Relaxed crystal structures

ZnTiN2 (P3m1), relaxed in HSE06+D3:
{"group": "P3m1", "cell": {"a": 3.027, "c": 5.159}, "sites": [["Ti", "1a", 0, 0, 0], ["N", "1b", "1/3", "2/3", 0.1778], ["Zn", "1b", "1/3", "2/3", 0.5488], ["N", "1c", "2/3", "1/3", 0.7572]]}

ZrZnPN (P3m1), relaxed in HSE06+D3:
{"group": "P3m1", "cell": {"a": 3.528, "c": 5.607}, "sites": [["Zr", "1a", 0, 0, 0], ["N", "1b", "1/3", "2/3", 0.1316], ["Zn", "1b", "1/3", "2/3", 0.4827], ["P", "1c", "2/3", "1/3", 0.6853]]}

ThZnPN (P3m1), relaxed in HSE06+D3:
{"group": "P3m1", "cell": {"a": 3.903, "c": 5.358}, "sites": [["Th", "1a", 0, 0, 0], ["N", "1b", "1/3", "2/3", 0.113], ["Zn", "1b", "1/3", "2/3", 0.4854], ["P", "1c", "2/3", "1/3", 0.6356]]}

ZnThN2 (P3m1), relaxed in r2SCAN:
{"group": "P3m1", "cell": {"a": 3.672, "c": 5.336}, "sites": [["Th", "1a", 0, 0, 0], ["N", "1b", "1/3", "2/3", 0.1874], ["Zn", "1b", "1/3", "2/3", 0.5481], ["N", "1c", "2/3", "1/3", 0.7325]]}

ZnThN2 (R-3m), relaxed in HSE06+D3:
{"group": "R-3m", "cell": {"a": 3.77, "c": 17.292}, "sites": [["Zn", "3a", 0, 0, 0], ["Th", "3b", 0, 0, 0.5], ["N", "6c", 0, 0, 0.1043]]}

ZnScON (P3m1), relaxed in HSE06+D3:
{"group": "P3m1", "cell": {"a": 3.17, "c": 5.162}, "sites": [["Sc", "1a", 0, 0, 0], ["O", "1b", "1/3", "2/3", 0.2001], ["Zn", "1b", "1/3", "2/3", 0.5725], ["N", "1c", "2/3", "1/3", 0.7572]]}

ZnScON (P3m1), no spin, relaxed in HSE06+D3:
{"group": "P3m1", "cell": {"a": 3.193, "c": 5.263}, "sites": [["Sc", "1a", 0, 0, 0], ["N", "1b", "1/3", "2/3", 0.1637], ["Zn", "1b", "1/3", "2/3", 0.5173], ["O", "1c", "2/3", "1/3", 0.7128]]}

Zn2TaN3 (P-3m1), relaxed in HSE06+D3:
{"group": "P-3m1", "cell": {"a": 3.126, "c": 8.039}, "sites": [["Ta", "1a", 0, 0, 0], ["N", "2d", "1/3", "2/3", 0.1299], ["Zn", "2d", "1/3", "2/3", 0.3761], ["N", "1b", 0, 0, 0.5]]}

Zn2ZrON2 (P3m1), relaxed in HSE06+D3:
{"group": "P3m1", "cell": {"a": 3.244, "c": 7.923}, "sites": [["Zr", "1a", 0, 0, 0], ["N", "1b", "1/3", "2/3", 0.1193], ["Zn", "1b", "1/3", "2/3", 0.3658], ["N", "1a", 0, 0, 0.492], ["Zn", "1c", "2/3", "1/3", 0.6048], ["O", "1c", "2/3", "1/3", 0.8536]]}

Zn2ZrON2 (R3m), relaxed in HSE06+D3:
{"group": "R3m", "cell": {"a": 3.241, "c": 23.488}, "sites": [["Zr", "3a", 0, 0, 0], ["N", "3a", 0, 0, 0.3734], ["Zn", "3a", 0, 0, 0.457], ["O", "3a", 0, 0, 0.153], ["Zn", "3a", 0, 0, 0.2343], ["N", "3a", 0, 0, 0.6078]]}

Zn2ScO2N (P-3m1), relaxed in HSE06+D3:
{"group": "P-3m1", "cell": {"a": 3.185, "c": 7.859}, "sites": [["Sc", "1a", 0, 0, 0], ["O", "2d", "1/3", "2/3", 0.1304], ["Zn", "2d", "1/3", "2/3", 0.377], ["N", "1b", 0, 0, 0.5]]}

Zn2ScO2N (R-3m), relaxed in HSE06+D3:
{"group": "R-3m", "cell": {"a": 3.178, "c": 23.657}, "sites": [["Sc", "3a", 0, 0, 0], ["O", "6c", 0, 0, 0.2898], ["Zn", "6c", 0, 0, 0.2077], ["N", "3b", 0, 0, 0.5]]}

Zn2ScO2N (P-3m1), relaxed in r2SCAN:
{"group": "P-3m1", "cell": {"a": 3.211, "c": 7.909}, "sites": [["Sc", "1a", 0, 0, 0], ["O", "2d", "1/3", "2/3", 0.1308], ["Zn", "2d", "1/3", "2/3", 0.3772], ["N", "1b", 0, 0, 0.5]]}

Zn2ScO2N (R3m), relaxed in HSE06+D3:
{"group": "R3m", "cell": {"a": 3.187, "c": 23.276}, "sites": [["Sc", "3a", 0, 0, 0], ["O", "3a", 0, 0, 0.3771], ["Zn", "3a", 0, 0, 0.4606], ["O", "3a", 0, 0, 0.1556], ["Zn", "3a", 0, 0, 0.2389], ["N", "3a", 0, 0, 0.6125]]}

Zn2ScO2N (Cmcm), relaxed in HSE06+D3:
{"group": "Cmcm", "cell": {"a": 10.581, "b": 5.884, "c": 4.494}, "sites": [["Zn", "8g", 0.1649, 0.1741, 0.25], ["Sc", "4c", 0, 0.6799, 0.25], ["O", "8g", 0.172, 0.8362, 0.25], ["N", "4c", 0, 0.3301, 0.25]]}
